Relaxed crystal structures

Ti3PdO (Pm-3m), relaxed in PBE:
{"group": "Pm-3m", "cell": {"a": 4.104}, "sites": [["Ti", "3c", 0, 0.5, 0.5], ["Pd", "1a", 0, 0, 0], ["O", "1b", 0.5, 0.5, 0.5]]}

Ti3InO (Pm-3m), relaxed in PBE:
{"group": "Pm-3m", "cell": {"a": 4.209}, "sites": [["Ti", "3c", 0, 0.5, 0.5], ["In", "1a", 0, 0, 0], ["O", "1b", 0.5, 0.5, 0.5]]}

Ti3SnN (Pm-3m), relaxed in PBE:
{"group": "Pm-3m", "cell": {"a": 4.209}, "sites": [["Ti", "3c", 0, 0.5, 0.5], ["Sn", "1a", 0, 0, 0], ["N", "1b", 0.5, 0.5, 0.5]]}

Ti3AuO (Pm-3m), relaxed in PBE:
{"group": "Pm-3m", "cell": {"a": 4.133}, "sites": [["Ti", "3c", 0, 0.5, 0.5], ["Au", "1a", 0, 0, 0], ["O", "1b", 0.5, 0.5, 0.5]]}
